Relaxed structures from a DFT study of these cases:
- Pt in place of one W atom 1.2 Å below the Si-terminated tetragonal WSi2(112) surface
- Pt in place of one W atom 3.1 Å below the Si-terminated tetragonal WSi2(112) surface
- Pt in place of one W atom 5.1 Å below the Si-terminated tetragonal WSi2(112) surface

They can include metastable forms, forms that only their symmetry keeps from distorting, and reference structures, such as a clean host or a free molecule. Many lattices were held, and may come from another functional. Learned potentials proposed many of the starting structures, and made any amorphous part.

A slab (1 Pt, 48 Si and 19 W atoms), relaxed in rev-vdW-DF2 with the first 20 atoms held:
68
Lattice="9.1245 0 0 -4.5622 9.0855 0 0 0 24" pbc="T T F"
Si 2.281 3.577 5.5
Si 6.843 3.577 5.5
Si -2.281 8.12 5.5
Si 2.281 8.12 5.5
Si 0 2.423 6.17
Si 4.562 2.423 6.17
Si 0 6.966 6.17
Si 4.562 6.966 6.17
W 2.281 1.302 6.821
W 6.843 1.302 6.821
W -2.281 5.844 6.821
W 2.281 5.844 6.821
Si 0 0.18 7.473
Si 4.562 0.18 7.473
Si 0 4.723 7.473
Si 4.562 4.723 7.473
Si 2.281 3.569 8.143
Si 6.843 3.569 8.143
Si -2.281 8.111 8.143
Si 2.281 8.111 8.143
W -0.001 2.439 8.82
W 4.564 2.439 8.821
W -0.002 6.984 8.821
W 4.564 6.984 8.821
Si 2.28 1.3 9.416
Si 6.842 1.305 9.42
Si -2.282 5.848 9.422
Si 2.28 5.845 9.395
Si 0 0.157 10.109
Si 4.563 0.156 10.108
Si -0.004 4.697 10.106
Si 4.567 4.698 10.108
W 2.281 3.569 10.765
W 6.843 3.578 10.774
W -2.282 8.116 10.778
W 2.281 8.108 10.783
Si 0.001 2.452 11.461
Si 4.559 2.452 11.46
Si -0.001 6.991 11.465
Si 4.562 6.991 11.464
Si 2.281 5.823 11.972
Si 2.28 1.295 12.098
Si 6.843 1.313 12.087
Si -2.281 5.84 12.115
W -0.008 0.159 12.737
W 4.569 0.16 12.737
W 0.012 4.708 12.756
W 4.549 4.707 12.758
Si 2.279 3.532 13.365
Si 6.844 3.565 13.36
Si -2.28 8.113 13.38
Si 2.28 8.172 13.391
Si 0.028 2.461 14.236
Si 4.536 2.458 14.23
Si -0.047 7.009 14.222
Si 4.612 7.011 14.217
Pt 2.282 5.891 14.48
W 6.844 1.299 14.645
W 2.281 1.268 14.665
W -2.281 5.789 14.696
Si -0.061 0.149 15.363
Si 4.616 0.149 15.361
Si 0.074 4.704 15.408
Si 4.489 4.708 15.41
Si 6.844 3.474 15.874
Si -2.308 8.06 15.924
Si 2.297 3.438 16.145
Si 2.26 8.046 16.156

A slab (1 Pt, 48 Si and 19 W atoms), relaxed in rev-vdW-DF2 with the first 20 atoms held:
68
Lattice="9.1245 0 0 -4.5622 9.0855 0 0 0 24" pbc="T T F"
Si 2.281 3.577 5.5
Si 6.843 3.577 5.5
Si -2.281 8.12 5.5
Si 2.281 8.12 5.5
Si 0 2.423 6.17
Si 4.562 2.423 6.17
Si 0 6.966 6.17
Si 4.562 6.966 6.17
W 2.281 1.302 6.821
W 6.843 1.302 6.821
W -2.281 5.844 6.821
W 2.281 5.844 6.821
Si 0 0.18 7.473
Si 4.562 0.18 7.473
Si 0 4.723 7.473
Si 4.562 4.723 7.473
Si 2.281 3.569 8.143
Si 6.843 3.569 8.143
Si -2.281 8.111 8.143
Si 2.281 8.111 8.143
W 0 2.438 8.828
W 4.563 2.439 8.834
W -0.001 6.983 8.83
W 4.562 6.987 8.823
Si 2.284 1.302 9.423
Si 6.84 1.302 9.423
Si -2.282 5.845 9.425
Si 2.282 5.845 9.424
Si 0.002 4.692 10.041
Si 0 0.149 10.114
Si 4.562 0.165 10.114
Si 4.563 4.699 10.112
W 2.276 3.574 10.777
W 6.85 3.575 10.778
W -2.28 8.107 10.782
W 2.28 8.108 10.781
Si 0.001 2.406 11.431
Si 0 7.034 11.438
Si 4.561 2.436 11.466
Si 4.562 7.007 11.466
Si 2.274 1.296 12.115
Si 6.85 1.297 12.115
Si -2.317 5.857 12.098
Si 2.323 5.859 12.093
Pt 0.008 4.707 12.614
W 4.561 0.142 12.744
W -0.001 0.186 12.749
W 4.563 4.702 12.732
Si 2.332 3.527 13.381
Si 6.791 3.53 13.38
Si -2.26 8.098 13.392
Si 2.257 8.099 13.389
Si 4.561 6.997 14.204
Si 4.563 2.477 14.273
Si -0.001 7.133 14.437
Si 0.002 2.369 14.503
W -2.279 5.815 14.65
W 2.269 5.814 14.641
W 2.282 1.274 14.667
W 6.84 1.274 14.666
Si 0.003 4.712 15.206
Si 0.001 0.111 15.381
Si 4.563 0.228 15.41
Si 4.565 4.758 15.37
Si 2.344 3.518 15.936
Si 6.856 3.518 15.929
Si -2.319 8.033 15.961
Si 2.332 8.028 15.96

A slab (1 Pt, 48 Si and 19 W atoms), relaxed in rev-vdW-DF2 with the first 20 atoms held:
68
Lattice="9.1245 0 0 -4.5622 9.0855 0 0 0 24" pbc="T T F"
Si 2.281 3.577 5.5
Si 6.843 3.577 5.5
Si -2.281 8.12 5.5
Si 2.281 8.12 5.5
Si 0 2.423 6.17
Si 4.562 2.423 6.17
Si 0 6.966 6.17
Si 4.562 6.966 6.17
W 2.281 1.302 6.821
W 6.843 1.302 6.821
W -2.281 5.844 6.821
W 2.281 5.844 6.821
Si 0 0.18 7.473
Si 4.562 0.18 7.473
Si 0 4.723 7.473
Si 4.562 4.723 7.473
Si 2.281 3.569 8.143
Si 6.843 3.569 8.143
Si -2.281 8.111 8.143
Si 2.281 8.111 8.143
W -0.005 2.432 8.841
W 4.566 2.432 8.841
W 0.016 6.993 8.844
W 4.547 6.991 8.844
Si 2.28 1.315 9.415
Si 6.842 1.356 9.398
Si -2.282 5.842 9.43
Si 2.282 5.792 9.386
Si 0.062 0.173 10.106
Si 4.499 0.174 10.107
Si 0.003 4.706 10.123
Si 4.559 4.705 10.121
W 2.282 3.586 10.775
W 6.842 3.557 10.78
W -2.282 8.11 10.772
Pt 2.278 8.126 10.787
Si -0.002 2.439 11.485
Si 4.565 2.44 11.487
Si -0.056 6.973 11.51
Si 4.618 6.972 11.509
Si 2.281 1.289 12.112
Si -2.281 5.821 12.13
Si 6.843 1.346 12.161
Si 2.281 5.794 12.152
W -0.02 0.135 12.723
W 4.582 0.137 12.723
W 0.009 4.701 12.734
W 4.555 4.7 12.735
Si 2.281 3.541 13.392
Si 6.843 3.566 13.393
Si -2.281 8.088 13.386
Si 2.279 8.098 13.493
Si 0.001 2.474 14.3
Si 4.558 2.474 14.299
Si -0.001 7.01 14.312
Si 4.558 7.008 14.312
W 2.281 1.258 14.66
W 6.844 1.275 14.678
W -2.28 5.805 14.687
W 2.281 5.812 14.675
Si -0.02 0.169 15.359
Si 4.556 0.17 15.359
Si -0.006 4.712 15.373
Si 4.546 4.71 15.373
Si 2.21 3.483 15.936
Si 6.77 3.486 15.933
Si -2.373 8.038 15.935
Si 2.189 8.033 16.022
